Relaxed crystal structures

Cs2Pd3RhTe6 (R-3m), relaxed in r2SCAN+rVV10:
{"group": "R-3m", "cell": {"a": 8.038, "c": 20.705}, "sites": [["Cs", "6c", 0, 0, 0.2067], ["Rh", "3a", 0, 0, 0], ["Pd", "9e", 0.5, 0, 0], ["Te", "18h", 0.1699, 0.8301, 0.0605]]}

PdRhTe2 (P-3m1), relaxed in r2SCAN+rVV10:
{"group": "P-3m1", "cell": {"a": 4.091, "c": 5.706}, "sites": [["Rh", "1a", 0, 0, 0], ["Pd", "1b", 0, 0, 0.5], ["Te", "2d", "1/3", "2/3", 0.2305]]}

PdRhTe4 (P21/c), relaxed in r2SCAN+rVV10:
{"group": "P2_1/c", "cell": {"a": 6.583, "b": 6.553, "c": 6.536, "beta": 88.74}, "sites": [["Rh", "2a", 0, 0, 0], ["Pd", "2d", 0.5, 0, 0.5], ["Te", "4e", 0.3655, 0.374, 0.3759], ["Te", "4e", 0.1226, 0.6333, 0.8643]]}

PdRuTe4 (P21/c), relaxed in r2SCAN+rVV10:
{"group": "P2_1/c", "cell": {"a": 6.531, "b": 6.552, "c": 6.514, "beta": 89.21}, "sites": [["Ru", "2a", 0, 0, 0], ["Pd", "2d", 0.5, 0, 0.5], ["Te", "4e", 0.3643, 0.3753, 0.3796], ["Te", "4e", 0.1178, 0.6325, 0.8658]]}

RbPd2Te2 (I4/mmm), relaxed in r2SCAN+rVV10:
{"group": "I4/mmm", "cell": {"a": 4.541, "c": 12.839}, "sites": [["Rb", "2a", 0, 0, 0], ["Pd", "4d", 0, 0.5, 0.25], ["Te", "4e", 0, 0, 0.36]]}

Cs2Ni3PdTe4 (C222), relaxed in r2SCAN:
{"group": "C222", "cell": {"a": 16.703, "b": 5.73, "c": 5.743}, "sites": [["Pd", "2a", 0, 0, 0], ["Ni", "2b", 0, 0.5, 0], ["Ni", "2c", 0.5, 0, 0.5], ["Ni", "2d", 0, 0, 0.5], ["Cs", "4k", 0.25, 0.25, 0.7579], ["Te", "8l", 0.0965, 0.2606, 0.2615]]}

CsPd2Ti4Te8 (R-3m), relaxed in r2SCAN+rVV10:
{"group": "R-3m", "cell": {"a": 7.841, "c": 47.324}, "sites": [["Pd", "3a", 0, 0, 0], ["Pd", "9e", 0.5, 0, 0], ["Ti", "6c", 0, 0, 0.0678], ["Ti", "18h", 0.4973, 0.5027, 0.0683], ["Te", "6c", 0, 0, 0.2985], ["Te", "18h", 0.167, 0.833, 0.0341], ["Te", "6c", 0, 0, 0.4377], ["Te", "18h", 0.8339, 0.1661, 0.1029], ["Cs", "6c", 0, 0, 0.1672]]}

Cs2Pd3Ir6Te12 (P-31m), relaxed in r2SCAN:
{"group": "P-31m", "cell": {"a": 7.096, "c": 14.35}, "sites": [["Pd", "1a", 0, 0, 0], ["Pd", "2c", "1/3", "2/3", 0], ["Ir", "2e", 0, 0, 0.1999], ["Ir", "4h", "1/3", "2/3", 0.2029], ["Te", "6k", 0.335, 0, 0.1112], ["Te", "6k", 0.6704, 0, 0.2911], ["Cs", "2d", "1/3", "2/3", 0.5]]}

CsPdRh2Te6 (P-31m), relaxed in r2SCAN:
{"group": "P-31m", "cell": {"a": 6.976, "c": 14.109}, "sites": [["Pd", "2e", 0, 0, 0.1877], ["Rh", "4h", "1/3", "2/3", 0.1905], ["Te", "6k", 0.3424, 0, 0.0954], ["Te", "6k", 0.6672, 0, 0.2851], ["Cs", "2d", "1/3", "2/3", 0.5]]}

CsPd3Rh3Te12 (P-31m), relaxed in r2SCAN+rVV10:
{"group": "P-31m", "cell": {"a": 6.953, "c": 24.253}, "sites": [["Pd", "2e", 0, 0, 0.1077], ["Pd", "4h", "1/3", "2/3", 0.1076], ["Rh", "2e", 0, 0, 0.3207], ["Rh", "4h", "1/3", "2/3", 0.3226], ["Te", "6k", 0.3332, 0, 0.0512], ["Te", "6k", 0.6664, 0, 0.1648], ["Te", "6k", 0.3357, 0, 0.2684], ["Te", "6k", 0.6716, 0, 0.3774], ["Cs", "2d", "1/3", "2/3", 0.5]]}

CsPd6Ir3Te18 (P-31m), relaxed in r2SCAN+rVV10:
{"group": "P-31m", "cell": {"a": 6.98, "c": 34.596}, "sites": [["Pd", "2e", 0, 0, 0.0751], ["Pd", "4h", "1/3", "2/3", 0.0751], ["Pd", "2e", 0, 0, 0.2253], ["Pd", "4h", "1/3", "2/3", 0.2252], ["Ir", "2e", 0, 0, 0.375], ["Ir", "4h", "1/3", "2/3", 0.3763], ["Te", "6k", 0.3333, 0, 0.035], ["Te", "6k", 0.6666, 0, 0.115], ["Te", "6k", 0.3331, 0, 0.1855], ["Te", "6k", 0.6663, 0, 0.2648], ["Te", "6k", 0.3355, 0, 0.3386], ["Te", "6k", 0.6713, 0, 0.4145], ["Cs", "2d", "1/3", "2/3", 0.5]]}

Cs2Pd9Pt6Te30 (P-31m), relaxed in r2SCAN:
{"group": "P-31m", "cell": {"a": 7.044, "c": 29.802}, "sites": [["Pd", "1a", 0, 0, 0], ["Pd", "2c", "1/3", "2/3", 0], ["Pd", "2e", 0, 0, 0.1755], ["Pd", "4h", "1/3", "2/3", 0.1755], ["Pt", "2e", 0, 0, 0.352], ["Pt", "4h", "1/3", "2/3", 0.353], ["Te", "6k", 0.6666, 0, 0.0463], ["Te", "6k", 0.3333, 0, 0.1288], ["Te", "6k", 0.6667, 0, 0.2211], ["Te", "6k", 0.3345, 0, 0.3065], ["Te", "6k", 0.67, 0, 0.3986], ["Cs", "2d", "1/3", "2/3", 0.5]]}

Cs2Pd9Pt4Rh2Te30 (P-31m), relaxed in r2SCAN:
{"group": "P-31m", "cell": {"a": 7.03, "c": 29.893}, "sites": [["Pd", "1a", 0, 0, 0], ["Pd", "2c", "1/3", "2/3", 0], ["Pd", "2e", 0, 0, 0.1757], ["Pd", "4h", "1/3", "2/3", 0.1759], ["Rh", "2e", 0, 0, 0.3531], ["Pt", "4h", "1/3", "2/3", 0.3544], ["Te", "6k", 0.6664, 0, 0.0462], ["Te", "6k", 0.3336, 0, 0.1294], ["Te", "6k", 0.6676, 0, 0.2211], ["Te", "6k", 0.3302, 0, 0.309], ["Te", "6k", 0.6738, 0, 0.3991], ["Cs", "2d", "1/3", "2/3", 0.5]]}

Cs2Pd9Pt4Rh2Te30 (Cm), relaxed in r2SCAN+rVV10:
{"group": "Cm", "cell": {"a": 7.004, "b": 12.13, "c": 29.456, "beta": 85.48}, "sites": [["Pd", "2a", 0, 0, 0], ["Pd", "4b", 0, 0.3333, 0], ["Pd", "2a", 0.9415, 0, 0.1761], ["Pd", "4b", 0.9415, 0.3333, 0.1762], ["Pd", "2a", 0.0588, 0, 0.8239], ["Pd", "4b", 0.0588, 0.3333, 0.8237], ["Rh", "2a", 0.883, 0, 0.3527], ["Pt", "4b", 0.8825, 0.3333, 0.3543], ["Rh", "2a", 0.1189, 0, 0.6463], ["Pt", "4b", 0.1175, 0.3328, 0.6462], ["Te", "2a", 0.6512, 0, 0.047], ["Te", "4b", 0.6516, 0.3332, 0.047], ["Te", "2a", 0.3488, 0, 0.953], ["Te", "4b", 0.3483, 0.3333, 0.953], ["Te", "2a", 0.2905, 0, 0.1289], ["Te", "4b", 0.7903, 0.1667, 0.1289], ["Te", "2a", 0.7099, 0, 0.8711], ["Te", "4b", 0.2102, 0.1668, 0.871], ["Te", "2a", 0.5938, 0, 0.2223], ["Te", "4b", 0.5924, 0.3337, 0.2223], ["Te", "2a", 0.4068, 0, 0.7777], ["Te", "4b", 0.4076, 0.3339, 0.7777], ["Te", "2a", 0.2281, 0, 0.3081], ["Te", "4b", 0.7326, 0.1652, 0.308], ["Te", "2a", 0.7747, 0, 0.6922], ["Te", "4b", 0.2672, 0.1643, 0.6918], ["Te", "2a", 0.5423, 0, 0.3998], ["Te", "4b", 0.53, 0.3374, 0.3997], ["Te", "2a", 0.4669, 0, 0.6005], ["Te", "4b", 0.4663, 0.3368, 0.6004], ["Cs", "4b", 0.8341, 0.3332, 0.4999]]}

Cs2Pd9Pt4Rh2Te30 (P-3), relaxed in r2SCAN+rVV10:
{"group": "P-3", "cell": {"a": 6.964, "c": 32.563}, "sites": [["Pd", "2c", 0, 0, 0.08], ["Pd", "2d", "1/3", "2/3", 0.08], ["Pd", "2d", "1/3", "2/3", 0.92], ["Rh", "2c", 0, 0, 0.2401], ["Pt", "2d", "1/3", "2/3", 0.2412], ["Pt", "2d", "1/3", "2/3", 0.7602], ["Pd", "3f", 0.5, 0, 0.5], ["Te", "6g", 0.3334, 0.0001, 0.0375], ["Te", "6g", 0.6665, -0.0001, 0.1221], ["Te", "6g", 0.3287, -0.0021, 0.1997], ["Te", "6g", 0.6735, 0.0041, 0.2823], ["Te", "2d", "1/3", "2/3", 0.3681], ["Te", "2d", "1/3", "2/3", 0.4511], ["Te", "2d", "1/3", "2/3", 0.5534], ["Cs", "2c", 0, 0, 0.4045]]}

Cs2Pd9Pt4Rh2Te30 (P-31m), relaxed in r2SCAN+rVV10:
{"group": "P-31m", "cell": {"a": 6.995, "c": 29.472}, "sites": [["Pd", "1a", 0, 0, 0], ["Pd", "2c", "1/3", "2/3", 0], ["Pd", "2e", 0, 0, 0.1767], ["Pt", "4h", "1/3", "2/3", 0.1769], ["Rh", "2e", 0, 0, 0.3516], ["Pd", "4h", "1/3", "2/3", 0.3543], ["Te", "6k", 0.6651, 0, 0.0467], ["Te", "6k", 0.3361, 0, 0.1301], ["Te", "6k", 0.6664, 0, 0.2233], ["Te", "6k", 0.3305, 0, 0.308], ["Te", "6k", 0.6783, 0, 0.3999], ["Cs", "2d", "1/3", "2/3", 0.5]]}
